Relaxed surfaces of FHZn9O9 (Pnma)

Miller indices refer to the conventional cell with roughly a = 53.8 Å, b = 3.2 Å, c = 5.2 Å. A slab's termination, or an adsorbate's site, needn't be the most stable one. Unless it was free, the lattice is the bulk crystal's, which may come from another functional.

A (100) slab (4 F, 4 H, 36 O and 36 Zn atoms), relaxed in r2SCAN+rVV10:
80
Lattice="3.2154 0 0 0 5.2061 0 0 0 67.2055" pbc="T T F"
F 0.804 4.284 7.157
H 0.804 2.947 7.82
Zn 0.804 0.346 8.522
O 0.804 2.319 8.627
Zn 2.412 3.06 9.571
O 2.412 5.011 9.569
Zn 2.412 0.435 11.413
O 2.412 2.413 11.413
Zn 0.804 3.046 12.359
O 0.804 5.017 12.361
Zn 0.804 0.44 14.218
O 0.804 2.413 14.216
Zn 2.412 3.045 15.154
O 2.412 5.016 15.154
Zn 2.412 0.441 17.013
O 2.412 2.413 17.014
O 0.804 5.016 17.947
Zn 0.804 3.044 17.951
Zn 0.804 0.443 19.805
O 0.804 2.414 19.812
Zn 2.412 3.045 20.749
O 2.412 5.017 20.738
Zn 2.412 0.444 22.594
O 2.412 2.416 22.611
O 0.804 5.017 23.525
Zn 0.804 3.046 23.55
Zn 0.804 0.449 25.377
O 0.804 2.42 25.415
O 2.412 5.018 26.304
Zn 2.412 3.048 26.361
Zn 2.412 0.46 28.146
O 2.412 2.429 28.229
O 0.804 5.021 29.07
Zn 0.804 3.051 29.198
Zn 0.804 0.524 30.869
O 0.804 2.447 31.065
O 2.412 4.999 31.758
Zn 2.412 3.014 32.153
H 2.412 0.272 32.62
F 2.412 1.566 33.6
F 0.804 3.64 33.605
H 0.804 4.934 34.586
Zn 0.804 2.192 35.053
O 0.804 0.207 35.448
O 2.412 2.759 36.141
Zn 2.412 4.682 36.337
Zn 2.412 2.155 38.007
O 2.412 0.185 38.136
O 0.804 2.778 38.976
Zn 0.804 4.747 39.06
Zn 0.804 2.158 40.845
O 0.804 0.188 40.902
O 2.412 2.786 41.791
Zn 2.412 4.758 41.828
O 2.412 0.189 43.681
Zn 2.412 2.16 43.655
O 0.804 2.79 44.595
Zn 0.804 4.762 44.611
O 0.804 0.189 46.468
Zn 0.804 2.161 46.457
O 2.412 2.792 47.394
Zn 2.412 4.763 47.401
O 2.412 0.19 49.259
Zn 2.412 2.162 49.255
O 0.804 2.793 50.191
Zn 0.804 4.765 50.193
O 0.804 0.19 52.051
Zn 0.804 2.162 52.051
O 2.412 2.793 52.989
Zn 2.412 4.766 52.988
O 2.412 0.189 54.845
Zn 2.412 2.16 54.846
O 0.804 2.794 55.792
Zn 0.804 4.771 55.793
O 0.804 0.195 57.636
Zn 0.804 2.146 57.634
O 2.412 2.887 58.578
Zn 2.412 4.86 58.684
H 2.412 2.259 59.385
F 2.412 0.922 60.048

A (100) slab (4 F, 4 H, 36 O and 36 Zn atoms), relaxed in r2SCAN+rVV10 with the first 64 atoms held:
80
Lattice="3.2154 0 0 0 5.2061 0 0 0 65.3931" pbc="T T F"
Zn 0.804 2.15 12.543
O 0.804 0.178 12.576
O 2.412 2.784 13.469
Zn 2.412 4.756 13.519
Zn 2.412 2.138 15.31
O 2.412 0.168 15.386
O 0.804 2.778 16.236
Zn 0.804 4.75 16.352
Zn 0.804 2.076 18.037
O 0.804 0.149 18.218
O 2.412 2.799 18.927
Zn 2.412 4.787 19.309
H 2.412 2.315 19.78
F 2.412 1.038 20.752
F 0.804 4.168 20.783
H 0.804 2.891 21.755
Zn 0.804 0.419 22.226
O 0.804 2.407 22.608
O 2.412 5.057 23.317
Zn 2.412 3.13 23.499
Zn 2.412 0.456 25.184
O 2.412 2.428 25.3
O 0.804 5.039 26.15
Zn 0.804 3.068 26.225
Zn 0.804 0.45 28.016
O 0.804 2.423 28.066
Zn 2.412 3.056 28.993
O 2.412 5.028 28.96
Zn 2.412 0.448 30.822
O 2.412 2.42 30.845
Zn 0.804 3.051 31.775
O 0.804 5.024 31.759
Zn 0.804 0.447 33.618
O 0.804 2.419 33.632
Zn 2.412 3.05 34.565
O 2.412 5.022 34.551
Zn 2.412 0.448 36.408
O 2.412 2.421 36.425
O 0.804 5.023 37.338
Zn 0.804 3.051 37.361
Zn 0.804 0.453 39.19
O 0.804 2.425 39.223
O 2.412 5.026 40.117
Zn 2.412 3.053 40.167
Zn 2.412 0.465 41.958
O 2.412 2.435 42.033
O 0.804 5.031 42.883
Zn 0.804 3.059 42.999
Zn 0.804 0.527 44.684
O 0.804 2.454 44.866
O 2.412 5.01 45.575
Zn 2.412 3.022 45.957
H 2.412 0.288 46.428
F 2.412 1.565 47.4
F 0.804 3.641 47.431
H 0.804 4.918 48.403
Zn 0.804 2.184 48.874
O 0.804 0.196 49.256
O 2.412 2.752 49.965
Zn 2.412 4.679 50.147
Zn 2.412 2.147 51.831
O 2.412 0.175 51.947
O 0.804 2.771 52.797
Zn 0.804 4.741 52.873
O 0.804 0.163 6.98
Zn 0.804 1.977 7.284
Zn 2.412 4.765 7.81
O 2.412 2.798 7.908
O 2.412 0.189 9.756
Zn 2.412 2.147 9.809
O 0.804 2.803 10.692
Zn 0.804 4.782 10.69
O 0.804 0.196 54.714
Zn 0.804 2.175 54.686
O 2.412 2.785 55.625
Zn 2.412 4.744 55.594
O 2.412 0.192 57.493
Zn 2.412 2.159 57.572
Zn 0.804 4.578 58.116
O 0.804 2.761 58.405

A (100) slab (8 F, 8 H, 72 O and 72 Zn atoms), relaxed in r2SCAN+rVV10 with the first 84 atoms held:
160
Lattice="3.2154 0 0 0 5.2061 0 0 0 120.5013" pbc="T T F"
H 2.412 0.288 32.616
F 2.412 1.565 33.588
F 0.804 3.641 33.618
H 0.804 4.918 34.59
Zn 0.804 2.184 35.061
O 0.804 0.196 35.443
O 2.412 2.752 36.152
Zn 2.412 4.679 36.334
Zn 2.412 2.147 38.019
O 2.412 0.175 38.135
O 0.804 2.771 38.985
Zn 0.804 4.741 39.06
O 0.804 0.181 40.901
Zn 0.804 2.153 40.851
O 2.412 2.781 41.795
Zn 2.412 4.753 41.828
O 2.412 0.183 43.68
Zn 2.412 2.155 43.657
O 0.804 2.785 44.594
Zn 0.804 4.758 44.61
O 0.804 0.184 46.467
Zn 0.804 2.156 46.453
O 2.412 2.787 47.386
Zn 2.412 4.759 47.4
Zn 2.412 2.155 49.243
O 2.412 0.182 49.26
O 0.804 2.786 50.173
Zn 0.804 4.759 50.196
Zn 0.804 2.15 52.026
O 0.804 0.178 52.059
O 2.412 2.784 52.952
Zn 2.412 4.756 53.002
Zn 2.412 2.138 54.793
O 2.412 0.168 54.869
O 0.804 2.778 55.719
Zn 0.804 4.75 55.835
Zn 0.804 2.076 57.52
O 0.804 0.149 57.701
O 2.412 2.799 58.41
Zn 2.412 4.787 58.792
H 2.412 2.315 59.263
F 2.412 1.038 60.236
F 0.804 4.168 60.266
H 0.804 2.891 61.238
Zn 0.804 0.419 61.709
O 0.804 2.407 62.091
O 2.412 5.057 62.8
Zn 2.412 3.13 62.982
Zn 2.412 0.456 64.667
O 2.412 2.428 64.783
O 0.804 5.039 65.633
Zn 0.804 3.068 65.708
Zn 0.804 0.45 67.499
O 0.804 2.423 67.549
O 2.412 5.028 68.443
Zn 2.412 3.056 68.476
Zn 2.412 0.448 70.305
O 2.412 2.42 70.328
O 0.804 5.024 71.242
Zn 0.804 3.051 71.258
Zn 0.804 0.447 73.101
O 0.804 2.419 73.115
Zn 2.412 3.05 74.048
O 2.412 5.022 74.034
Zn 2.412 0.448 75.891
O 2.412 2.421 75.908
Zn 0.804 3.051 76.844
O 0.804 5.023 76.821
Zn 0.804 0.453 78.673
O 0.804 2.425 78.706
Zn 2.412 3.053 79.65
O 2.412 5.026 79.6
Zn 2.412 0.465 81.441
O 2.412 2.435 81.517
O 0.804 5.031 82.367
Zn 0.804 3.059 82.482
Zn 0.804 0.527 84.167
O 0.804 2.454 84.349
O 2.412 5.01 85.058
Zn 2.412 3.022 85.44
H 2.412 0.288 85.911
F 2.412 1.565 86.883
F 0.804 3.641 86.914
H 0.804 4.918 87.886
F 0.804 4.292 7.161
H 0.804 2.958 7.822
Zn 0.804 0.357 8.524
O 0.804 2.328 8.628
Zn 2.412 3.068 9.572
O 2.412 5.019 9.571
Zn 2.412 0.443 11.413
O 2.412 2.42 11.414
Zn 0.804 3.054 12.36
O 0.804 5.024 12.362
Zn 0.804 0.448 14.218
O 0.804 2.42 14.216
Zn 2.412 3.052 15.154
O 2.412 5.023 15.154
Zn 2.412 0.449 17.013
O 2.412 2.42 17.014
O 0.804 5.023 17.946
Zn 0.804 3.051 17.951
Zn 0.804 0.449 19.804
O 0.804 2.421 19.811
Zn 2.412 3.051 20.748
O 2.412 5.023 20.737
Zn 2.412 0.45 22.593
O 2.412 2.422 22.61
Zn 0.804 3.052 23.55
O 0.804 5.023 23.524
Zn 0.804 0.454 25.376
O 0.804 2.425 25.414
O 2.412 5.024 26.303
Zn 2.412 3.053 26.36
Zn 2.412 0.466 28.144
O 2.412 2.434 28.228
O 0.804 5.027 29.068
Zn 0.804 3.057 29.197
Zn 0.804 0.53 30.867
O 0.804 2.455 31.064
O 2.412 5.005 31.758
Zn 2.412 3.023 32.151
Zn 0.804 2.183 88.35
O 0.804 0.201 88.743
O 2.412 2.752 89.437
Zn 2.412 4.676 89.634
Zn 2.412 2.149 91.304
O 2.412 0.179 91.433
O 0.804 2.772 92.273
Zn 0.804 4.74 92.357
Zn 0.804 2.153 94.141
O 0.804 0.182 94.199
O 2.412 2.781 95.087
Zn 2.412 4.752 95.125
O 2.412 0.183 96.977
Zn 2.412 2.154 96.951
O 0.804 2.784 97.891
Zn 0.804 4.756 97.908
O 0.804 0.184 99.764
Zn 0.804 2.155 99.753
O 2.412 2.786 100.69
Zn 2.412 4.757 100.697
O 2.412 0.183 102.555
Zn 2.412 2.155 102.551
O 0.804 2.786 103.487
Zn 0.804 4.758 103.489
O 0.804 0.183 105.347
Zn 0.804 2.154 105.347
O 2.412 2.786 106.285
Zn 2.412 4.758 106.283
O 2.412 0.182 108.14
Zn 2.412 2.152 108.141
O 0.804 2.786 109.087
Zn 0.804 4.763 109.088
O 0.804 0.187 110.93
Zn 0.804 2.138 110.929
O 2.412 2.878 111.873
Zn 2.412 4.849 111.977
H 2.412 2.248 112.679
F 2.412 0.915 113.34
